Relaxed structures: Fm-3m NaF(100) on I-42d CuAlS2(101)

9 cells of NaF(100) on 3 of CuAlS2(101), with [01-2] along [1-3-1]; the film is strained by +2.9% and −3.2% in the plane and +0.3% along its normal. The learned potential PET-MAD placed the film on the substrate, for up to three pairs of terminations. DFT then relaxed up to 6 Å on each side of the interface, with the rest of the substrate held and the rest of the film rigid, and the same atoms of each slab alone.

The interface (24 Al, 24 Cu, 72 F, 72 Na and 48 S atoms), relaxed in r2SCAN+rVV10:
240
Lattice="7.9158 5.8518 0 -7.9158 5.8518 0 0 0 50.4" pbc="T T F"
S -1.652 3.98 6.991
S 3.625 3.98 6.991
S 0.986 9.832 6.991
Cu -0.097 2.683 7.6
Cu -2.736 8.535 7.6
Cu 2.542 8.535 7.6
Cu -5.603 5.254 8.229
Cu -0.326 5.254 8.229
Cu 4.951 5.254 8.229
S 1.429 1.525 8.53
S -1.209 7.377 8.53
S 4.068 7.377 8.53
Al -2.554 3.387 8.933
Al 2.724 3.387 8.933
Al 0.085 9.239 8.933
S -3.888 5.112 9.647
S 1.389 5.112 9.647
S 6.666 5.112 9.647
Al -0.009 1.062 10.228
Al -2.648 6.914 10.228
Al 2.629 6.914 10.228
S -1.331 2.801 10.786
S -3.969 8.653 10.786
S 1.308 8.653 10.786
Cu -5.279 4.571 11.39
Cu -0.001 4.571 11.39
Cu 5.276 4.571 11.39
S -6.631 6.326 11.985
S -1.354 6.326 11.985
S 3.923 6.326 11.985
Cu -2.639 2.234 12.573
Cu 2.639 2.234 12.573
Cu 0 8.086 12.573
S -3.958 4.01 13.193
S 1.319 4.01 13.193
S -1.319 9.862 13.193
Al -2.639 5.755 13.751
Al 2.639 5.755 13.751
Al 0 11.607 13.751
S -1.285 1.663 14.34
S -3.923 7.515 14.34
S 1.354 7.515 14.34
Al 0 3.424 14.928
Al -2.639 9.276 14.928
Al 2.639 9.276 14.928
S -6.597 5.169 15.486
S -1.319 5.169 15.486
S 3.958 5.169 15.486
Cu -5.277 6.945 16.106
Cu 0 6.945 16.106
Cu 5.277 6.945 16.106
S 1.285 2.853 16.695
S -1.354 8.705 16.695
S 3.923 8.705 16.695
Cu -2.639 4.614 17.284
Cu 2.639 4.614 17.284
Cu 0 10.466 17.284
S -3.958 6.39 17.904
S 1.319 6.39 17.904
S 6.597 6.39 17.904
Al 0 2.283 18.461
Al -2.639 8.134 18.461
Al 2.639 8.134 18.461
S -1.285 4.043 19.05
S 3.993 4.043 19.05
S 1.354 9.895 19.05
Al -5.253 5.78 19.644
Al -0.002 5.81 19.629
Al 5.287 5.81 19.648
S 1.333 1.677 20.199
S 3.947 7.537 20.204
S -1.305 7.557 20.2
Cu -2.645 3.45 20.806
Cu 0.005 9.342 20.84
Cu 2.615 3.465 20.889
S -3.97 5.228 21.409
S 1.265 5.255 21.404
S 6.612 5.292 21.398
Cu -2.515 6.9 22.038
Cu 2.679 6.963 22.039
Cu 0.145 1.183 22.13
S -3.821 8.736 22.518
S -1.284 2.929 22.573
S 1.34 8.745 22.614
Al -5.246 4.638 23.184
Al 5.299 4.729 23.159
Al -0.075 4.771 23.186
Al 2.154 2.498 23.487
S 3.975 6.393 23.835
S -6.531 6.339 23.95
S -1.32 6.459 23.938
Al -2.669 2.329 24.248
Al -0.046 8.268 24.323
S 1.31 4.05 24.763
S -3.944 4.022 24.863
S -1.352 9.975 24.853
F -1.883 2.028 25.759
F 0.73 7.996 25.892
Na 2.926 8.204 26.94
Na -0.243 2.928 27.084
Na 5.797 5.997 27.116
Na -1.403 7.502 27.237
Na 0.372 10.288 27.238
Na 4.024 3.613 27.345
Na -3.138 5.109 27.264
Na 1.404 5.35 27.263
F -0.862 5.233 27.387
F 3.539 6.047 27.369
Na -5.725 6.844 27.359
F -3.555 7.235 27.405
F -0.002 0.725 27.472
F -5.368 4.525 27.512
F 1.882 3.213 27.576
F -1.705 9.685 27.679
F -0.469 2.97 29.632
F -3.057 4.869 29.605
Na -0.857 5.219 29.625
F 1.331 5.627 29.609
Na 3.541 5.897 29.615
F -1.256 7.477 29.645
F 3.084 8.169 29.555
Na 0.011 0.691 29.67
Na 1.767 3.266 29.728
F 3.97 3.642 29.733
Na -5.27 4.595 29.69
F 5.72 6.264 29.661
F -5.692 6.844 29.728
Na -3.498 7.225 29.658
F 0.463 10.071 29.709
Na -2.639 2.625 29.762
Na 0.905 7.857 29.802
Na -1.743 9.803 29.786
F 0.012 0.695 31.979
F -2.629 2.647 31.989
Na -0.426 2.964 31.966
F 1.766 3.297 31.992
Na 3.97 3.622 31.985
F -5.246 4.573 31.981
Na -3.055 4.929 31.954
F -0.856 5.237 31.956
Na 1.34 5.56 31.96
F 3.53 5.911 31.96
Na 5.73 6.215 31.972
Na -5.694 6.863 31.979
F -3.49 7.19 31.97
Na -1.299 7.505 31.972
F 0.905 7.84 32.007
Na 3.099 8.165 31.976
F -1.735 9.79 32.015
Na 0.465 10.133 31.991
Na 0.022 0.691 34.27
Na -2.617 2.642 34.27
F -0.418 2.967 34.27
Na 1.78 3.292 34.27
F 3.979 3.617 34.27
Na -5.256 4.593 34.27
F -3.057 4.918 34.27
Na -0.858 5.243 34.27
F 1.341 5.568 34.27
Na 3.54 5.893 34.27
F 5.738 6.218 34.27
F -5.696 6.868 34.27
Na -3.497 7.193 34.27
F -1.298 7.518 34.27
Na 0.901 7.843 34.27
F 3.1 8.169 34.27
Na -1.738 9.794 34.27
F 0.461 10.119 34.27
F 0.022 0.691 36.55
F -2.617 2.642 36.55
Na -0.418 2.967 36.55
F 1.78 3.292 36.55
Na 3.979 3.617 36.55
F -5.256 4.593 36.55
Na -3.057 4.918 36.55
F -0.858 5.243 36.55
Na 1.341 5.568 36.55
F 3.54 5.893 36.55
Na 5.738 6.218 36.55
Na -5.696 6.868 36.55
F -3.497 7.193 36.55
Na -1.298 7.518 36.55
F 0.901 7.843 36.55
Na 3.1 8.169 36.55
F -1.738 9.794 36.55
Na 0.461 10.119 36.55
Na 0.022 0.691 38.83
Na -2.617 2.642 38.83
F -0.418 2.967 38.83
Na 1.78 3.292 38.83
F 3.979 3.617 38.83
Na -5.256 4.593 38.83
F -3.057 4.918 38.83
Na -0.858 5.243 38.83
F 1.341 5.568 38.83
Na 3.54 5.893 38.83
F 5.738 6.218 38.83
F -5.696 6.868 38.83
Na -3.497 7.193 38.83
F -1.298 7.518 38.83
Na 0.901 7.843 38.83
F 3.1 8.169 38.83
Na -1.738 9.794 38.83
F 0.461 10.119 38.83
F 0.028 0.695 41.119
F -2.61 2.646 41.119
Na -0.413 2.972 41.125
F 1.787 3.296 41.119
Na 3.985 3.622 41.125
F -5.249 4.596 41.119
Na -3.052 4.922 41.125
F -0.851 5.247 41.119
Na 1.346 5.573 41.125
F 3.546 5.897 41.119
Na 5.744 6.223 41.125
Na -5.69 6.873 41.125
F -3.49 7.197 41.119
Na -1.292 7.523 41.125
F 0.908 7.847 41.119
Na 3.105 8.173 41.125
F -1.731 9.798 41.119
Na 0.467 10.124 41.125
Na 0.021 0.69 43.4
Na -2.617 2.641 43.4
F -0.417 2.966 43.435
Na 1.781 3.291 43.4
F 3.98 3.616 43.435
Na -5.256 4.592 43.4
F -3.056 4.917 43.435
Na -0.858 5.242 43.4
F 1.342 5.567 43.435
Na 3.54 5.892 43.4
F 5.739 6.217 43.435
F -5.695 6.867 43.435
Na -3.497 7.192 43.4
F -1.297 7.518 43.435
Na 0.901 7.843 43.4
F 3.101 8.168 43.435
Na -1.738 9.793 43.4
F 0.462 10.118 43.435

The strained slab of Fm-3m NaF(100) alone (72 F and 72 Na atoms), relaxed in r2SCAN+rVV10:
144
Lattice="7.9158 5.8518 0 -7.9158 5.8518 0 0 0 30.24" pbc="T T F"
F 0.035 0.693 7.104
F -2.604 2.644 7.103
Na -0.405 2.97 7.119
F 1.794 3.294 7.104
Na 3.993 3.619 7.12
F -5.242 4.594 7.104
Na -3.044 4.92 7.12
F -0.845 5.245 7.104
Na 1.355 5.569 7.122
F 3.553 5.895 7.104
Na 5.753 6.219 7.121
Na -5.682 6.87 7.121
F -3.483 7.195 7.104
Na -1.284 7.52 7.121
F 0.915 7.846 7.106
Na 3.114 8.17 7.121
F -1.724 9.796 7.104
Na 0.474 10.122 7.121
Na 0.035 0.694 9.402
Na -2.604 2.644 9.402
F -0.405 2.97 9.405
Na 1.794 3.294 9.404
F 3.993 3.62 9.406
Na -5.242 4.593 9.401
F -3.044 4.92 9.406
Na -0.845 5.245 9.402
F 1.354 5.57 9.406
Na 3.553 5.896 9.401
F 5.752 6.22 9.406
F -5.682 6.87 9.406
Na -3.484 7.196 9.402
F -1.285 7.521 9.406
Na 0.914 7.846 9.403
F 3.114 8.171 9.406
Na -1.724 9.795 9.403
F 0.474 10.122 9.406
F 0.035 0.695 11.697
F -2.603 2.645 11.697
Na -0.405 2.97 11.698
F 1.795 3.295 11.697
Na 3.993 3.62 11.697
F -5.242 4.595 11.697
Na -3.043 4.921 11.697
F -0.844 5.246 11.697
Na 1.354 5.571 11.698
F 3.554 5.896 11.697
Na 5.752 6.221 11.698
Na -5.682 6.87 11.698
F -3.483 7.197 11.697
Na -1.284 7.521 11.698
F 0.915 7.847 11.697
Na 3.113 8.171 11.697
F -1.724 9.797 11.697
Na 0.475 10.123 11.697
Na 0.036 0.694 13.988
Na -2.603 2.645 13.988
F -0.404 2.97 13.988
Na 1.795 3.295 13.988
F 3.994 3.62 13.988
Na -5.241 4.596 13.988
F -3.042 4.921 13.988
Na -0.844 5.246 13.988
F 1.355 5.571 13.988
Na 3.554 5.896 13.988
F 5.753 6.221 13.988
F -5.681 6.871 13.988
Na -3.482 7.197 13.988
F -1.283 7.522 13.988
Na 0.915 7.847 13.988
F 3.114 8.172 13.988
Na -1.723 9.797 13.988
F 0.476 10.122 13.988
F 0.036 0.694 16.268
F -2.603 2.645 16.268
Na -0.404 2.97 16.268
F 1.795 3.295 16.268
Na 3.994 3.62 16.268
F -5.241 4.596 16.268
Na -3.042 4.921 16.268
F -0.844 5.246 16.268
Na 1.355 5.571 16.268
F 3.554 5.896 16.268
Na 5.753 6.221 16.268
Na -5.681 6.871 16.268
F -3.482 7.197 16.268
Na -1.283 7.522 16.268
F 0.915 7.847 16.268
Na 3.114 8.172 16.268
F -1.723 9.797 16.268
Na 0.476 10.122 16.268
Na 0.036 0.694 18.548
Na -2.603 2.645 18.548
F -0.404 2.97 18.548
Na 1.795 3.295 18.548
F 3.994 3.62 18.548
Na -5.241 4.596 18.548
F -3.042 4.921 18.548
Na -0.844 5.246 18.548
F 1.355 5.571 18.548
Na 3.554 5.896 18.548
F 5.753 6.221 18.548
F -5.681 6.871 18.548
Na -3.482 7.197 18.548
F -1.283 7.522 18.548
Na 0.915 7.847 18.548
F 3.114 8.172 18.548
Na -1.723 9.797 18.548
F 0.476 10.122 18.548
F 0.043 0.698 20.837
F -2.596 2.649 20.837
Na -0.399 2.975 20.843
F 1.802 3.299 20.837
Na 3.999 3.625 20.843
F -5.234 4.6 20.837
Na -3.037 4.926 20.843
F -0.837 5.25 20.837
Na 1.36 5.576 20.843
F 3.561 5.9 20.837
Na 5.758 6.226 20.843
Na -5.676 6.876 20.843
F -3.475 7.2 20.837
Na -1.278 7.527 20.843
F 0.922 7.851 20.837
Na 3.12 8.177 20.843
F -1.716 9.801 20.837
Na 0.481 10.127 20.843
Na 0.036 0.694 23.119
Na -2.603 2.644 23.119
Na 1.795 3.294 23.119
Na -5.241 4.595 23.119
Na -0.844 5.245 23.119
Na 3.554 5.895 23.119
Na -3.482 7.196 23.119
Na 0.915 7.846 23.119
Na -1.723 9.796 23.119
F -0.403 2.969 23.153
F 3.995 3.62 23.153
F -3.042 4.92 23.153
F 1.356 5.57 23.153
F 5.754 6.22 23.153
F -5.68 6.871 23.153
F -1.282 7.521 23.153
F 3.115 8.171 23.153
F 0.477 10.122 23.153

The interface (24 Al, 24 Cu, 72 F, 72 Na and 48 S atoms), relaxed in r2SCAN+rVV10:
240
Lattice="7.9158 5.8518 0 -7.9158 5.8518 0 0 0 50.4" pbc="T T F"
S 1.328 1.626 7.022
S -1.311 7.478 7.022
S 3.966 7.478 7.022
S -3.97 5.178 7.954
S 1.307 5.178 7.954
S 6.584 5.178 7.954
Al -3.052 3.203 8.18
Al 2.225 3.203 8.18
Al -0.414 9.055 8.18
Al 0.011 0.973 8.66
Al -2.628 6.825 8.66
Al 2.65 6.825 8.66
S -1.227 2.791 9.363
S -3.866 8.643 9.363
S 1.412 8.643 9.363
Cu -5.121 4.574 9.822
Cu 0.156 4.574 9.822
Cu 5.434 4.574 9.822
S -6.626 6.269 10.476
S -1.349 6.269 10.476
S 3.929 6.269 10.476
Cu -2.68 2.208 11.026
Cu 2.597 2.208 11.026
Cu -0.042 8.059 11.026
S -3.945 4.004 11.703
S 1.332 4.004 11.703
S -1.307 9.855 11.703
Al -2.639 5.755 12.25
Al 2.639 5.755 12.25
Al 0 11.607 12.25
S -1.285 1.663 12.839
S -3.923 7.515 12.839
S 1.354 7.515 12.839
Al 0 3.424 13.428
Al -2.639 9.276 13.428
Al 2.639 9.276 13.428
S -6.597 5.169 13.986
S -1.319 5.169 13.986
S 3.958 5.169 13.986
Cu -5.277 6.945 14.605
Cu 0 6.945 14.605
Cu 5.277 6.945 14.605
S 1.285 2.853 15.194
S -1.354 8.705 15.194
S 3.923 8.705 15.194
Cu -2.639 4.614 15.783
Cu 2.639 4.614 15.783
Cu 0 10.466 15.783
S -3.958 6.39 16.403
S 1.319 6.39 16.403
S 6.597 6.39 16.403
Al 0 2.283 16.961
Al -2.639 8.134 16.961
Al 2.639 8.134 16.961
S -1.285 4.043 17.549
S 3.993 4.043 17.549
S 1.354 9.895 17.549
Al -5.277 5.803 18.138
Al 0 5.803 18.138
Al 5.277 5.803 18.138
S 1.319 1.696 18.696
S -1.319 7.548 18.696
S 3.958 7.548 18.696
Cu -2.639 3.472 19.316
Cu 2.639 3.472 19.316
Cu 0 9.324 19.316
S -3.986 5.235 19.907
S 1.295 5.231 19.904
S 6.573 5.23 19.895
Cu -0.003 1.14 20.496
Cu -2.649 7 20.503
Cu 2.64 6.987 20.5
S -1.306 2.931 21.092
S 3.942 2.924 21.115
S 1.336 8.776 21.094
Al -5.259 4.645 21.682
Al 0.025 4.645 21.681
Al 5.293 4.645 21.659
S -6.527 6.442 22.229
S 4.051 6.444 22.216
S -1.223 6.452 22.213
Al -2.554 2.341 22.888
Al 2.685 2.33 22.923
Al 0.108 8.182 22.901
S -3.9 4.111 23.425
S -1.21 10.002 23.387
S 1.371 4.132 23.453
Cu -0.281 0.401 23.649
Cu -2.899 6.174 23.609
Cu 2.384 6.2 23.625
Cu -2.69 8.798 24.344
S -1.638 1.709 24.783
Cu -0.102 3.247 24.788
S -4.273 7.464 24.787
S 1.032 7.512 24.776
Cu 2.776 8.807 24.799
F -0.098 3.714 26.919
F 3.338 8.921 26.897
Na -2.344 3.365 27.246
Na -4.988 5.425 27.242
Na -0.564 6.068 27.213
Na 2.095 4.036 27.328
F 4.268 4.365 27.349
F -2.762 5.624 27.343
Na 3.84 6.599 27.306
Na -1.466 10.554 27.344
F 0.743 10.859 27.345
Na 0.275 1.378 27.369
Na -3.263 7.94 27.42
F -1.083 8.294 27.395
Na 1.113 8.593 27.374
F 2.424 1.792 27.525
F 1.653 6.277 27.478
F 6.007 6.958 27.578
F -2.349 3.399 29.587
Na -0.152 3.719 29.632
Na 4.246 4.375 29.631
F -4.976 5.304 29.607
Na -2.781 5.668 29.608
F -0.585 5.968 29.609
Na -1.029 8.261 29.647
F 1.188 8.6 29.641
Na 3.377 8.916 29.643
Na 0.731 10.879 29.628
F 0.28 1.463 29.68
F 2.035 4.037 29.654
Na 1.61 6.308 29.671
F 3.799 6.672 29.659
Na 6.002 6.954 29.726
Na -5.433 7.61 29.703
F -3.231 7.936 29.687
F -1.462 10.528 29.676
Na -2.349 3.397 31.928
F -0.155 3.717 31.933
Na 2.047 4.039 31.938
F 4.245 4.37 31.942
Na -4.982 5.337 31.926
F -2.787 5.66 31.93
Na -0.592 5.989 31.926
Na 3.802 6.64 31.945
Na -3.224 7.942 31.945
F -1.022 8.258 31.946
Na 1.172 8.596 31.935
F 3.373 8.918 31.934
Na -1.466 10.533 31.942
F 0.735 10.87 31.938
Na 0.289 1.44 31.952
F 1.604 6.317 31.952
F 6.002 6.972 31.971
F -5.426 7.61 31.963
F 0.29 1.439 34.231
F -2.348 3.39 34.231
Na -0.149 3.715 34.231
F 2.049 4.04 34.231
Na 4.248 4.365 34.231
F -4.987 5.34 34.231
Na -2.788 5.665 34.231
F -0.589 5.99 34.231
Na 1.61 6.316 34.231
F 3.808 6.641 34.231
Na 6.007 6.966 34.231
Na -5.427 7.616 34.231
F -3.228 7.941 34.231
Na -1.029 8.266 34.231
F 1.17 8.591 34.231
Na 3.369 8.916 34.231
F -1.469 10.542 34.231
Na 0.73 10.867 34.231
Na 0.29 1.439 36.511
Na -2.348 3.39 36.511
F -0.149 3.715 36.511
Na 2.049 4.04 36.511
F 4.248 4.365 36.511
Na -4.987 5.34 36.511
F -2.788 5.665 36.511
Na -0.589 5.99 36.511
F 1.61 6.316 36.511
Na 3.808 6.641 36.511
F 6.007 6.966 36.511
F -5.427 7.616 36.511
Na -3.228 7.941 36.511
F -1.029 8.266 36.511
Na 1.17 8.591 36.511
F 3.369 8.916 36.511
Na -1.469 10.542 36.511
F 0.73 10.867 36.511
F 0.29 1.439 38.791
F -2.348 3.39 38.791
Na -0.149 3.715 38.791
F 2.049 4.04 38.791
Na 4.248 4.365 38.791
F -4.987 5.34 38.791
Na -2.788 5.665 38.791
F -0.589 5.99 38.791
Na 1.61 6.316 38.791
F 3.808 6.641 38.791
Na 6.007 6.966 38.791
Na -5.427 7.616 38.791
F -3.228 7.941 38.791
Na -1.029 8.266 38.791
F 1.17 8.591 38.791
Na 3.369 8.916 38.791
F -1.469 10.542 38.791
Na 0.73 10.867 38.791
Na 0.296 1.444 41.087
Na -2.343 3.394 41.087
F -0.143 3.719 41.08
Na 2.055 4.045 41.087
F 4.255 4.369 41.08
Na -4.982 5.345 41.087
F -2.781 5.669 41.08
Na -0.584 5.995 41.087
F 1.617 6.32 41.08
Na 3.814 6.646 41.087
F 6.014 6.97 41.08
F -5.42 7.62 41.08
Na -3.223 7.946 41.087
F -1.022 8.27 41.08
Na 1.175 8.596 41.087
F 3.376 8.92 41.08
Na -1.463 10.547 41.087
F 0.737 10.871 41.08
F 0.291 1.438 43.397
F -2.347 3.389 43.397
Na -0.149 3.714 43.362
F 2.05 4.039 43.397
Na 4.248 4.364 43.362
F -4.986 5.34 43.397
Na -2.788 5.665 43.362
F -0.588 5.99 43.397
Na 1.61 6.315 43.362
F 3.81 6.64 43.397
Na 6.007 6.965 43.362
Na -5.427 7.615 43.362
F -3.227 7.94 43.397
Na -1.029 8.265 43.362
F 1.171 8.591 43.397
Na 3.369 8.916 43.362
F -1.468 10.541 43.397
Na 0.73 10.866 43.362
